Relaxed crystal structures

Pb8Fe3F24 (P-1), relaxed in r2SCAN+U:
{"group": "P-1", "cell": {"a": 5.611, "b": 9.4, "c": 10.404, "alpha": 74.83, "beta": 74.88, "gamma": 89.55}, "sites": [["Pb", "2i", 0.0882, 0.4359, 0.8269], ["Pb", "2i", 0.1768, 0.8984, 0.6444], ["Pb", "2i", 0.2677, 0.3595, 0.4481], ["Pb", "2i", 0.3557, 0.8291, 0.2607], ["Fe", "1a", 0, 0, 0], ["Fe", "2i", 0.4533, 0.2516, 0.0927], ["F", "2i", 0.0214, 0.875, 0.4498], ["F", "2i", 0.0368, 0.1402, 0.8165], ["F", "2i", 0.078, 0.6151, 0.3685], ["F", "2i", 0.109, 0.6424, 0.6421], ["F", "2i", 0.1708, 0.3693, 0.0852], ["F", "2i", 0.2676, 0.875, 0.8991], ["F", "2i", 0.3009, 0.1075, 0.0285], ["F", "2i", 0.2925, 0.1372, 0.2821], ["F", "2i", 0.399, 0.624, 0.8246], ["F", "2i", 0.3832, 0.6574, 0.0999], ["F", "2i", 0.4269, 0.3911, 0.6428], ["F", "2i", 0.4851, 0.1325, 0.5437]]}

NiFe2F8 (C2/m), relaxed in r2SCAN+U:
{"group": "C2/m", "cell": {"a": 9.325, "b": 6.168, "c": 4.757, "beta": 87.87}, "sites": [["Ni", "2a", 0, 0, 0], ["Fe", "4f", 0.25, 0.25, 0.5], ["F", "4i", 0.1578, 0, 0.2901], ["F", "4i", 0.6551, 0, 0.3392], ["F", "8j", 0.104, 0.2253, 0.7818]]}

LiFe2F6 (P321), relaxed in HSE06:
{"group": "P321", "cell": {"a": 8.82, "c": 4.667}, "sites": [["Li", "3e", 0.3725, 0, 0], ["Fe", "3f", 0.6932, 0, 0.5], ["Fe", "1a", 0, 0, 0], ["Fe", "2d", "1/3", "2/3", 0.5008], ["F", "6g", 0.1109, 0.9003, 0.771], ["F", "6g", 0.42, 0.5413, 0.7324], ["F", "6g", 0.2397, 0.7854, 0.2766]]}

LiFe2F6 (C2), relaxed in r2SCAN+U:
{"group": "C2", "cell": {"a": 10.327, "b": 17.619, "c": 4.503, "beta": 90.12}, "sites": [["Li", "2a", 0, 0, 0], ["Li", "2a", 0, 0.4933, 0], ["Li", "4c", 0.2377, 0.2369, 0.002], ["Fe", "2a", 0, 0.8232, 0], ["Fe", "2b", 0, 0.157, 0.5], ["Fe", "2b", 0, 0.3289, 0.5], ["Fe", "2b", 0, 0.665, 0.5], ["Fe", "4c", 0.2368, 0.9019, 0.506], ["Fe", "4c", 0.2431, 0.5735, 0.5022], ["F", "4c", 0.0732, 0.5815, 0.2599], ["F", "4c", 0.0763, 0.2375, 0.2616], ["F", "4c", 0.0794, 0.0791, 0.2604], ["F", "4c", 0.0833, 0.7399, 0.2492], ["F", "4c", 0.0865, 0.9054, 0.2495], ["F", "4c", 0.0997, 0.4061, 0.2577], ["F", "4c", 0.1593, 0.6625, 0.7342], ["F", "4c", 0.1606, 0.1549, 0.7331], ["F", "4c", 0.1645, 0.985, 0.7325], ["F", "4c", 0.1708, 0.8237, 0.7596], ["F", "4c", 0.1765, 0.3252, 0.7291], ["F", "4c", 0.1768, 0.4842, 0.728]]}

LiFe2F6 (P1), relaxed in r2SCAN+U:
{"group": "P1", "cell": {"a": 4.538, "b": 10.172, "c": 10.224, "alpha": 60.44, "beta": 89.9, "gamma": 89.94}, "sites": [["Li", "1a", 0, 0, 0], ["Li", "1a", 0.0014, 0.0036, 0.4623], ["Li", "1a", 0.0026, 0.4669, 0.0001], ["Li", "1a", 0.0097, 0.4869, 0.4871], ["Fe", "1a", 0.0003, 0.8228, 0.8238], ["Fe", "1a", 0.4945, 0.8165, 0.3261], ["Fe", "1a", 0.4993, 0.6632, 0.1353], ["Fe", "1a", 0.5007, 0.6679, 0.6622], ["Fe", "1a", 0.5025, 0.1587, 0.1507], ["Fe", "1a", 0.502, 0.3234, 0.8213], ["Fe", "1a", 0.5058, 0.1369, 0.6621], ["Fe", "1a", 0.508, 0.3253, 0.3276], ["F", "1a", 0.2348, 0.6606, 0.9807], ["F", "1a", 0.2356, 0.8248, 0.6627], ["F", "1a", 0.2367, 0.9771, 0.8288], ["F", "1a", 0.2545, 0.1669, 0.9779], ["F", "1a", 0.264, 0.6603, 0.4849], ["F", "1a", 0.2643, 0.9798, 0.3229], ["F", "1a", 0.2652, 0.1623, 0.4789], ["F", "1a", 0.2671, 0.4853, 0.3197], ["F", "1a", 0.2673, 0.8285, 0.16], ["F", "1a", 0.2702, 0.4803, 0.8284], ["F", "1a", 0.272, 0.3188, 0.1662], ["F", "1a", 0.2782, 0.3123, 0.6636], ["F", "1a", 0.726, 0.4914, 0.6636], ["F", "1a", 0.7282, 0.6653, 0.3093], ["F", "1a", 0.7345, 0.9838, 0.1672], ["F", "1a", 0.7347, 0.1606, 0.8276], ["F", "1a", 0.7402, 0.1658, 0.3228], ["F", "1a", 0.7405, 0.8249, 0.4781], ["F", "1a", 0.742, 0.3215, 0.4865], ["F", "1a", 0.7422, 0.4785, 0.1622], ["F", "1a", 0.749, 0.3241, 0.978], ["F", "1a", 0.7692, 0.6612, 0.8306], ["F", "1a", 0.7697, 0.8321, 0.9771], ["F", "1a", 0.7705, 0.9801, 0.6601]]}
